Relaxed structures: P42/mnm GeO2(100) on Fdd2 Sr3P4(100)

4 cells of GeO2(100) on 1 of Sr3P4(100), with [001] along [001]; the film is strained by +1.5% and −1.4% in the plane and −0.1% along its normal. The learned potential PET-MAD placed the film on the substrate, for up to three pairs of terminations. DFT then relaxed up to 6 Å on each side of the interface, with the rest of the substrate held and the rest of the film rigid, and the same atoms of each slab alone.

The interface (32 Ge, 64 O, 28 P and 21 Sr atoms), relaxed in r2SCAN+rVV10:
145
Lattice="5.837 0 0 2.9185 8.6779 0 0 0 57.6" pbc="T T F"
P 2.603 7.118 7.104
P 5.347 0.241 8.247
Sr 5.351 8.123 8.379
Sr 5.458 2.856 9.324
Sr 2.62 6.004 9.726
P 0.186 0.192 10.489
P 5.632 5.669 10.472
P 1.881 1.604 10.906
P 4.3 4.357 11.675
Sr 4.38 1.399 12.726
Sr 7.253 4.29 12.782
Sr 4.444 7.356 12.794
P 4.368 4.319 13.908
P 7.241 7.342 14.065
P 5.782 3.003 15.016
P 5.828 8.658 15.173
Sr 5.815 0 16.325
Sr 2.927 2.921 16.292
Sr 5.845 5.757 16.357
P 2.909 0.02 17.476
P 2.863 5.675 17.633
P 4.322 1.336 18.584
P 7.287 4.359 18.741
Sr 1.467 1.418 19.86
Sr 4.356 4.339 19.892
Sr 7.304 7.26 19.925
P 7.287 4.319 21.043
P 4.322 7.342 21.201
P 2.863 3.003 22.151
P 8.746 8.658 22.309
Sr 5.845 2.921 23.427
Sr 2.897 0 23.46
Sr 2.927 5.757 23.493
P 5.828 0.02 24.611
P 5.782 5.675 24.769
P 1.404 1.336 25.719
P 4.368 4.359 25.877
Sr 4.374 1.482 26.967
Sr 4.34 7.231 26.956
Sr 7.199 4.323 27.131
P 4.208 4.392 28.208
P 7.424 7.172 28.398
P 5.881 8.578 29.043
P 5.581 3.234 29.506
Sr 5.835 0.459 30.379
Sr 5.492 6.013 30.668
P 2.848 0.255 31.193
Sr 2.774 3.184 31.366
P 7.193 7.783 32.333
O 2.78 5.162 32.982
O 5.575 5.288 33.042
O 5.853 1.578 33.188
O 2.787 1.78 33.398
Ge 4.288 0.765 34.016
Ge 1.355 0.932 34.229
Ge 4.196 4.963 34.233
Ge 7.102 5.043 34.157
O 5.635 8.526 34.918
O 8.671 8.528 34.938
O 5.687 4.12 35.058
O 2.74 4.153 35.095
O 4.212 6.361 35.41
O 7.135 6.403 35.386
O 4.256 1.993 35.539
O 1.311 2.029 35.638
Ge 2.766 7.258 36.315
Ge 5.671 7.258 36.306
Ge 2.788 2.864 36.415
Ge 5.679 2.865 36.427
O 4.223 8.068 37.189
O 7.138 8.083 37.157
O 1.309 3.717 37.271
O 4.228 3.715 37.255
O 2.773 1.548 37.723
O 5.686 1.547 37.734
O 2.765 5.904 37.662
O 5.683 5.907 37.662
Ge 1.307 0.717 38.56
Ge 4.226 0.717 38.56
Ge 4.226 5.056 38.56
Ge 7.144 5.056 38.56
O 2.767 4.226 39.428
O 5.685 4.226 39.428
O 5.685 8.565 39.428
O 8.604 8.565 39.428
O 1.308 2.056 39.889
O 4.226 2.056 39.889
O 4.226 6.395 39.889
O 7.145 6.395 39.889
Ge 2.767 2.885 40.758
Ge 5.686 2.885 40.758
Ge 2.767 7.224 40.758
Ge 5.686 7.224 40.758
O 1.308 3.716 41.625
O 4.226 3.716 41.625
O 4.226 8.055 41.625
O 7.145 8.055 41.625
O 2.767 1.546 42.087
O 5.685 1.546 42.087
O 2.767 5.885 42.087
O 5.685 5.885 42.087
Ge 1.307 0.717 42.954
Ge 4.226 0.717 42.954
Ge 4.226 5.056 42.954
Ge 7.144 5.056 42.954
O 2.767 4.226 43.822
O 5.685 4.226 43.822
O 5.685 8.565 43.822
O 8.604 8.565 43.822
O 1.308 2.056 44.283
O 4.226 2.056 44.283
O 4.226 6.395 44.283
O 7.145 6.395 44.283
Ge 2.767 2.885 45.152
Ge 5.686 2.885 45.152
Ge 2.767 7.224 45.152
Ge 5.686 7.224 45.152
O 1.308 3.735 46
O 4.226 3.735 46
O 4.226 8.073 46
O 7.145 8.073 46
O 2.767 1.566 46.506
O 5.686 1.566 46.506
O 2.767 5.905 46.506
O 5.686 5.905 46.506
Ge 1.308 0.715 47.349
Ge 4.226 0.715 47.349
Ge 4.226 5.053 47.349
Ge 7.144 5.053 47.349
O 2.766 4.142 48.16
O 5.685 4.142 48.16
O 5.685 8.481 48.16
O 8.603 8.481 48.16
O 1.308 1.895 48.779
O 4.227 1.895 48.779
O 4.227 6.234 48.779
O 7.146 6.234 48.779
Ge 2.763 2.969 49.557
Ge 5.682 2.969 49.557
Ge 2.763 7.308 49.557
Ge 5.682 7.308 49.557
O 1.303 3.489 50.521
O 4.222 3.489 50.521
O 4.222 7.828 50.521
O 7.14 7.828 50.521

The strained slab of P42/mnm GeO2(100) alone (32 Ge and 64 O atoms), relaxed in r2SCAN+rVV10:
96
Lattice="5.837 0 0 2.9185 8.6779 0 0 0 30.72" pbc="T T F"
O 2.726 1.327 6.696
O 5.644 1.328 6.697
O 2.726 5.667 6.695
O 5.645 5.667 6.695
Ge 1.267 0.807 7.661
Ge 4.186 0.807 7.661
Ge 4.186 5.146 7.659
Ge 7.105 5.146 7.659
O 2.732 4.072 8.437
O 5.65 4.072 8.437
O 5.649 8.41 8.438
O 8.568 8.411 8.438
O 1.27 1.981 9.057
O 4.189 1.982 9.057
O 4.19 6.32 9.056
O 7.108 6.32 9.056
Ge 2.73 2.892 9.867
Ge 5.648 2.892 9.867
Ge 2.731 7.23 9.867
Ge 5.65 7.23 9.867
O 1.271 3.743 10.711
O 4.189 3.743 10.711
O 4.191 8.082 10.711
O 7.109 8.082 10.711
O 2.731 1.573 11.216
O 5.649 1.573 11.217
O 2.731 5.912 11.216
O 5.649 5.912 11.216
Ge 1.272 0.725 12.064
Ge 4.19 0.725 12.064
Ge 4.19 5.064 12.064
Ge 7.109 5.064 12.064
O 2.731 4.233 12.932
O 5.649 4.233 12.932
O 5.649 8.572 12.932
O 8.568 8.572 12.932
O 1.272 2.064 13.393
O 4.191 2.064 13.393
O 4.191 6.403 13.393
O 7.109 6.403 13.393
Ge 2.732 2.893 14.262
Ge 5.65 2.893 14.262
Ge 2.732 7.232 14.262
Ge 5.65 7.232 14.262
O 1.272 3.724 15.129
O 4.191 3.724 15.129
O 4.191 8.063 15.129
O 7.109 8.063 15.129
O 2.731 1.554 15.591
O 5.649 1.554 15.591
O 2.731 5.893 15.591
O 5.649 5.893 15.591
Ge 1.272 0.725 16.458
Ge 4.19 0.725 16.458
Ge 4.19 5.064 16.458
Ge 7.109 5.064 16.458
O 2.731 4.233 17.327
O 5.649 4.233 17.327
O 5.649 8.572 17.327
O 8.568 8.572 17.327
O 1.272 2.064 17.787
O 4.191 2.064 17.787
O 4.191 6.403 17.787
O 7.109 6.403 17.787
Ge 2.732 2.893 18.656
Ge 5.65 2.893 18.656
Ge 2.732 7.232 18.656
Ge 5.65 7.232 18.656
O 1.272 3.742 19.504
O 4.191 3.742 19.504
O 4.191 8.081 19.504
O 7.109 8.081 19.504
O 2.732 1.574 20.01
O 5.65 1.574 20.01
O 2.732 5.913 20.01
O 5.65 5.913 20.01
Ge 1.272 0.722 20.853
Ge 4.19 0.722 20.853
Ge 4.19 5.061 20.853
Ge 7.109 5.061 20.853
O 2.731 4.15 21.664
O 5.649 4.15 21.664
O 5.649 8.489 21.664
O 8.568 8.489 21.664
O 1.273 1.903 22.283
O 4.191 1.903 22.283
O 4.191 6.242 22.283
O 7.11 6.242 22.283
Ge 2.728 2.977 23.061
Ge 5.646 2.977 23.061
Ge 2.728 7.316 23.061
Ge 5.646 7.316 23.061
O 1.268 3.497 24.025
O 4.186 3.497 24.025
O 4.186 7.836 24.025
O 7.105 7.836 24.025
